Relaxed surfaces of Mo2B (Cmcm)

Miller indices refer to the conventional cell with roughly a = 3.1 Å, b = 14.8 Å, c = 3.1 Å. A slab's termination, or an adsorbate's site, needn't be the most stable one. Unless it was free, the lattice is the bulk crystal's, which may come from another functional.

A (111) slab (8 B and 16 Mo atoms), relaxed in RPBE:
24
Lattice="4.4826 0 0 -1.1337 7.4963 0 0 0 22.1856" pbc="T T F"
B 3.963 0.15 7.379
Mo 1.725 0.811 7.634
Mo 3.964 2.499 7.666
Mo 1.733 3.989 7.915
B 1.755 6.345 7.857
Mo -0.518 5.737 8.198
B 0.607 7.247 9.577
Mo 3.96 0.494 9.684
Mo 1.73 2.181 9.853
Mo -0.488 3.628 10.055
Mo 1.746 5.35 10.315
B -0.503 6.084 10.441
B 2.875 6.898 11.745
Mo 1.76 0.136 11.871
Mo 3.993 1.858 12.131
Mo 1.775 3.306 12.333
Mo -0.455 4.992 12.501
B 1.764 5.736 12.609
Mo 2.89 7.245 13.988
Mo 1.772 1.497 14.271
B 0.617 6.638 14.328
Mo 4.024 2.987 14.519
Mo 1.78 4.675 14.551
B -0.457 5.337 14.806

A (111) slab with C added as an adsorbate (16 B, 1 C and 32 Mo atoms), relaxed in RPBE with the first 24 atoms held:
49
Lattice="3.3489 7.4963 0 -8.9651 0 0 0 0 22.1856" pbc="T T F"
B -5.003 0.15 6.129
B -0.52 0.15 6.129
Mo -7.24 0.811 6.384
Mo -2.757 0.811 6.384
Mo -5.001 2.499 6.416
Mo -0.519 2.499 6.416
B -2.728 6.345 6.607
B 1.755 6.345 6.607
Mo -2.749 3.989 6.665
Mo 1.733 3.989 6.665
Mo -5.001 5.737 6.948
Mo -0.518 5.737 6.948
B -3.875 7.247 8.327
B 0.607 7.247 8.327
Mo -5.005 0.494 8.434
Mo -0.523 0.494 8.434
Mo -7.235 2.181 8.603
Mo -2.752 2.181 8.603
Mo -4.97 3.628 8.805
Mo -0.488 3.628 8.805
Mo -2.737 5.35 9.065
Mo 1.746 5.35 9.065
B -4.986 6.084 9.191
B -0.503 6.084 9.191
B -1.606 6.875 10.486
B 2.869 6.911 10.496
Mo -7.196 0.135 10.617
Mo -2.731 0.133 10.621
Mo -4.975 1.842 10.9
Mo -0.48 1.862 10.894
Mo -7.166 3.321 11.094
Mo -2.724 3.292 11.101
Mo -0.433 4.948 11.236
Mo -4.943 5.024 11.264
B -2.717 5.675 11.31
B 1.758 5.766 11.379
Mo -1.573 7.071 12.731
Mo 2.889 7.322 12.729
B 0.648 6.598 12.929
Mo -7.036 1.526 13.047
Mo -2.821 1.501 13.042
B -3.86 6.725 13.042
Mo -0.439 2.944 13.266
Mo -2.717 4.709 13.31
Mo 1.816 4.707 13.326
Mo -4.927 3.326 13.389
B -0.415 5.257 13.529
C -4.928 1.364 13.634
B -4.958 5.546 13.611

A (111) slab (16 B and 32 Mo atoms), relaxed in RPBE with the first 24 atoms held:
48
Lattice="3.3489 7.4963 0 -8.9651 0 0 0 0 22.1856" pbc="T T F"
B -5.003 0.15 6.129
B -0.52 0.15 6.129
Mo -7.24 0.811 6.384
Mo -2.757 0.811 6.384
Mo -5.001 2.499 6.416
Mo -0.519 2.499 6.416
B -2.728 6.345 6.607
B 1.755 6.345 6.607
Mo -2.749 3.989 6.665
Mo 1.733 3.989 6.665
Mo -5.001 5.737 6.948
Mo -0.518 5.737 6.948
B -3.875 7.247 8.327
B 0.607 7.247 8.327
Mo -5.005 0.494 8.434
Mo -0.523 0.494 8.434
Mo -7.235 2.181 8.603
Mo -2.752 2.181 8.603
Mo -4.97 3.628 8.805
Mo -0.488 3.628 8.805
Mo -2.737 5.35 9.065
Mo 1.746 5.35 9.065
B -4.986 6.084 9.191
B -0.503 6.084 9.191
B -1.606 6.896 10.496
B 2.877 6.896 10.496
Mo -7.202 0.136 10.622
Mo -2.72 0.136 10.621
Mo -4.97 1.854 10.881
Mo -0.487 1.854 10.881
Mo -7.187 3.304 11.085
Mo -2.705 3.303 11.085
Mo -4.933 4.991 11.254
Mo -0.451 4.99 11.254
B -2.714 5.733 11.358
B 1.768 5.734 11.36
Mo -1.594 7.246 12.739
Mo 2.892 7.247 12.739
Mo -7.187 1.493 13.021
Mo -2.706 1.495 13.02
B -3.865 6.637 13.087
B 0.62 6.633 13.072
Mo -4.937 2.986 13.273
Mo -0.455 2.987 13.273
Mo -2.697 4.673 13.301
Mo 1.786 4.671 13.301
B -4.934 5.335 13.56
B -0.451 5.335 13.559

A (111) slab with O added as an adsorbate (16 B, 32 Mo and 1 O atoms), relaxed in RPBE with the first 24 atoms held:
49
Lattice="3.3489 7.4963 0 -8.9651 0 0 0 0 22.1856" pbc="T T F"
B -5.003 0.15 6.129
B -0.52 0.15 6.129
Mo -7.24 0.811 6.384
Mo -2.757 0.811 6.384
Mo -5.001 2.499 6.416
Mo -0.519 2.499 6.416
B -2.728 6.345 6.607
B 1.755 6.345 6.607
Mo -2.749 3.989 6.665
Mo 1.733 3.989 6.665
Mo -5.001 5.737 6.948
Mo -0.518 5.737 6.948
B -3.875 7.247 8.327
B 0.607 7.247 8.327
Mo -5.005 0.494 8.434
Mo -0.523 0.494 8.434
Mo -7.235 2.181 8.603
Mo -2.752 2.181 8.603
Mo -4.97 3.628 8.805
Mo -0.488 3.628 8.805
Mo -2.737 5.35 9.065
Mo 1.746 5.35 9.065
B -4.986 6.084 9.191
B -0.503 6.084 9.191
B -1.604 6.89 10.485
B 2.88 6.9 10.493
Mo -7.2 0.131 10.613
Mo -2.719 0.146 10.614
Mo -4.975 1.848 10.884
Mo -0.474 1.859 10.89
Mo -7.185 3.293 11.09
Mo -2.702 3.3 11.084
Mo -4.943 4.99 11.261
Mo -0.443 4.984 11.251
B -2.717 5.73 11.361
B 1.763 5.746 11.371
Mo -1.601 7.253 12.715
Mo 2.917 7.253 12.724
Mo -2.671 1.509 13.022
B -3.837 6.625 13.046
B 0.656 6.607 12.96
Mo -7.174 1.457 13.104
Mo -4.838 2.975 13.261
Mo -0.446 3.034 13.294
Mo -2.701 4.663 13.301
Mo 1.788 4.664 13.352
B -0.472 5.378 13.523
B -4.936 5.335 13.552
O -7.636 2.892 14.436
